Relaxed surfaces of FeAuPd2 (P4/mmm)

Miller indices refer to the conventional cell with roughly a = 4.0 Å, c = 3.9 Å. A slab's termination, or an adsorbate's site, needn't be the most stable one. Unless it was free, the lattice is the bulk crystal's, which may come from another functional.

A (111) slab (8 Au, 8 Fe and 16 Pd atoms), relaxed in r2SCAN:
32
Lattice="5.4946 0 0 -0.2637 9.6874 0 0 0 21.0638" pbc="T T F"
Au 1.444 0.843 7.045
Au 4.059 5.687 7.045
Pd 4.169 0.919 7.175
Pd 2.717 3.253 7.165
Pd 1.29 5.763 7.175
Pd -0.162 8.097 7.165
Fe -0.035 3.249 7.296
Fe 2.581 8.093 7.296
Fe 2.888 1.73 9.314
Fe 0.008 6.573 9.314
Pd 0.194 1.712 9.418
Pd 4.189 4.144 9.386
Au 1.445 4.173 9.429
Pd 2.809 6.556 9.418
Pd 1.31 8.987 9.386
Au 4.06 9.017 9.429
Pd 2.949 0.202 11.646
Au 4.314 2.584 11.635
Pd 0.07 5.046 11.646
Au 1.435 7.428 11.635
Pd 1.569 2.614 11.678
Pd 4.185 7.458 11.678
Fe 0.255 0.185 11.75
Fe 2.871 5.028 11.75
Fe 0.298 3.509 13.768
Fe 2.914 8.353 13.768
Pd 4.468 0.995 13.889
Pd 3.041 3.504 13.898
Pd 1.589 5.839 13.889
Pd 0.162 8.348 13.898
Au 1.699 1.071 14.019
Au 4.314 5.915 14.019

A (111) slab with H added as an adsorbate (16 Au, 16 Fe, 1 H and 32 Pd atoms, net moment 0.1 μB), relaxed in r2SCAN with the first 32 atoms held:
65
Lattice="-10.9891 0 0 -5.2308 -9.6874 0 0 0 21.0638" pbc="T T F"
Au -14.776 -8.844 5.795
Au -9.282 -8.844 5.795
Au -12.161 -4 5.795
Au -6.666 -4 5.795
Pd -12.051 -8.768 5.925
Pd -6.556 -8.768 5.925
Pd -13.503 -6.434 5.915
Pd -8.009 -6.434 5.915
Pd -9.435 -3.924 5.925
Pd -3.941 -3.924 5.925
Pd -10.888 -1.59 5.915
Pd -5.393 -1.59 5.915
Fe -10.76 -6.438 6.046
Fe -5.265 -6.438 6.046
Fe -8.145 -1.595 6.046
Fe -2.65 -1.595 6.046
Fe -13.332 -7.958 8.064
Fe -7.838 -7.958 8.064
Pd -12.031 -5.544 8.136
Pd -6.537 -5.544 8.136
Fe -10.717 -3.114 8.064
Fe -5.222 -3.114 8.064
Pd -9.416 -0.7 8.136
Pd -3.921 -0.7 8.136
Pd -10.532 -7.975 8.168
Pd -5.037 -7.975 8.168
Au -9.281 -5.514 8.179
Au -3.786 -5.514 8.179
Pd -7.916 -3.132 8.168
Pd -2.422 -3.132 8.168
Au -6.665 -0.67 8.179
Au -1.171 -0.67 8.179
Pd -13.257 -9.489 10.395
Pd -7.766 -9.492 10.401
Pd -14.645 -7.083 10.421
Au -11.899 -7.103 10.393
Pd -9.147 -7.083 10.417
Au -6.404 -7.111 10.391
Pd -5.153 -4.652 10.403
Pd -10.643 -4.642 10.394
Au -3.795 -2.265 10.383
Pd -12.034 -2.239 10.426
Au -9.293 -2.248 10.398
Pd -6.539 -2.243 10.423
Fe -15.958 -9.505 10.477
Fe -10.471 -9.511 10.494
Fe -13.353 -4.672 10.498
Fe -7.856 -4.664 10.492
Fe -10.416 -6.181 12.515
Fe -4.933 -6.179 12.517
Fe -2.355 -1.377 12.521
Fe -7.798 -1.344 12.515
Pd -11.755 -8.702 12.646
Pd -13.199 -6.194 12.648
Pd -7.695 -6.18 12.636
Pd -9.13 -3.843 12.638
Pd -3.639 -3.849 12.646
Pd -5.065 -1.345 12.643
Pd -6.26 -8.642 12.669
Pd -10.57 -1.356 12.674
Au -14.515 -8.627 12.753
Au -9.041 -8.609 12.761
Au -11.898 -3.81 12.76
Au -6.406 -3.779 12.769
H -0.884 -0.499 13.508

A (111) slab with H added as an adsorbate (16 Au, 16 Fe, 1 H and 32 Pd atoms, net moment 0.1 μB), relaxed in r2SCAN with the first 32 atoms held:
65
Lattice="-10.9891 0 0 -5.2308 -9.6874 0 0 0 21.0638" pbc="T T F"
Au -14.776 -8.844 5.795
Au -9.282 -8.844 5.795
Au -12.161 -4 5.795
Au -6.666 -4 5.795
Pd -12.051 -8.768 5.925
Pd -6.556 -8.768 5.925
Pd -13.503 -6.434 5.915
Pd -8.009 -6.434 5.915
Pd -9.435 -3.924 5.925
Pd -3.941 -3.924 5.925
Pd -10.888 -1.59 5.915
Pd -5.393 -1.59 5.915
Fe -10.76 -6.438 6.046
Fe -5.265 -6.438 6.046
Fe -8.145 -1.595 6.046
Fe -2.65 -1.595 6.046
Fe -13.332 -7.958 8.064
Fe -7.838 -7.958 8.064
Pd -12.031 -5.544 8.136
Pd -6.537 -5.544 8.136
Fe -10.717 -3.114 8.064
Fe -5.222 -3.114 8.064
Pd -9.416 -0.7 8.136
Pd -3.921 -0.7 8.136
Pd -10.532 -7.975 8.168
Pd -5.037 -7.975 8.168
Au -9.281 -5.514 8.179
Au -3.786 -5.514 8.179
Pd -7.916 -3.132 8.168
Pd -2.422 -3.132 8.168
Au -6.665 -0.67 8.179
Au -1.171 -0.67 8.179
Pd -13.264 -9.491 10.401
Pd -7.772 -9.488 10.406
Pd -14.643 -7.082 10.423
Au -11.9 -7.115 10.391
Pd -9.148 -7.085 10.43
Au -6.405 -7.106 10.387
Pd -10.651 -4.657 10.403
Pd -5.153 -4.646 10.398
Au -9.286 -2.266 10.383
Au -3.795 -2.258 10.394
Pd -12.031 -2.243 10.422
Pd -6.534 -2.237 10.426
Fe -15.969 -9.513 10.493
Fe -10.475 -9.515 10.476
Fe -13.351 -4.668 10.495
Fe -7.854 -4.671 10.493
Fe -10.418 -6.159 12.512
Fe -4.922 -6.18 12.517
Fe -2.284 -1.353 12.514
Fe -7.824 -1.349 12.512
Pd -6.252 -8.686 12.644
Pd -13.181 -6.189 12.639
Pd -7.681 -6.188 12.645
Pd -9.132 -3.851 12.638
Pd -3.639 -3.85 12.64
Pd -10.563 -1.341 12.641
Pd -11.741 -8.675 12.679
Pd -5.054 -1.34 12.679
Au -14.52 -8.62 12.764
Au -9.005 -8.603 12.795
Au -11.902 -3.78 12.768
Au -6.407 -3.78 12.761
H -10.571 -9.579 13.668

A (111) slab with CO added as an adsorbate (16 Au, 1 C, 16 Fe, 1 O and 32 Pd atoms, net moment 0.3 μB), relaxed in r2SCAN with the first 32 atoms held:
66
Lattice="-10.9891 0 0 -5.2308 -9.6874 0 0 0 21.0638" pbc="T T F"
Au -14.776 -8.844 5.795
Au -9.282 -8.844 5.795
Au -12.161 -4 5.795
Au -6.666 -4 5.795
Pd -12.051 -8.768 5.925
Pd -6.556 -8.768 5.925
Pd -13.503 -6.434 5.915
Pd -8.009 -6.434 5.915
Pd -9.435 -3.924 5.925
Pd -3.941 -3.924 5.925
Pd -10.888 -1.59 5.915
Pd -5.393 -1.59 5.915
Fe -10.76 -6.438 6.046
Fe -5.265 -6.438 6.046
Fe -8.145 -1.595 6.046
Fe -2.65 -1.595 6.046
Fe -13.332 -7.958 8.064
Fe -7.838 -7.958 8.064
Pd -12.031 -5.544 8.136
Pd -6.537 -5.544 8.136
Fe -10.717 -3.114 8.064
Fe -5.222 -3.114 8.064
Pd -9.416 -0.7 8.136
Pd -3.921 -0.7 8.136
Pd -10.532 -7.975 8.168
Pd -5.037 -7.975 8.168
Au -9.281 -5.514 8.179
Au -3.786 -5.514 8.179
Pd -7.916 -3.132 8.168
Pd -2.422 -3.132 8.168
Au -6.665 -0.67 8.179
Au -1.171 -0.67 8.179
Pd -13.25 -9.479 10.389
Pd -7.77 -9.501 10.404
Pd -14.654 -7.083 10.431
Au -11.917 -7.077 10.41
Pd -9.16 -7.093 10.425
Au -6.416 -7.109 10.377
Pd -5.145 -4.66 10.417
Pd -10.634 -4.644 10.39
Au -9.279 -2.254 10.395
Au -3.78 -2.284 10.403
Pd -12.026 -2.238 10.415
Pd -6.523 -2.242 10.412
Fe -15.969 -9.509 10.491
Fe -10.472 -9.509 10.488
Fe -13.34 -4.662 10.456
Fe -7.858 -4.671 10.491
Fe -10.41 -6.188 12.52
Fe -7.798 -1.337 12.513
Fe -2.314 -1.328 12.514
Pd -11.741 -8.688 12.64
Pd -6.247 -8.673 12.643
Pd -7.687 -6.186 12.641
Fe -4.99 -6.226 12.578
Pd -9.149 -3.854 12.646
Pd -10.602 -1.353 12.644
Pd -5.075 -1.341 12.638
Pd -13.209 -6.213 12.728
Au -11.904 -3.789 12.73
Pd -3.661 -3.825 12.724
Au -14.509 -8.68 12.755
Au -9.018 -8.626 12.771
Au -6.445 -3.757 12.759
C -3.649 -5.446 14.007
O -3.689 -5.467 15.181
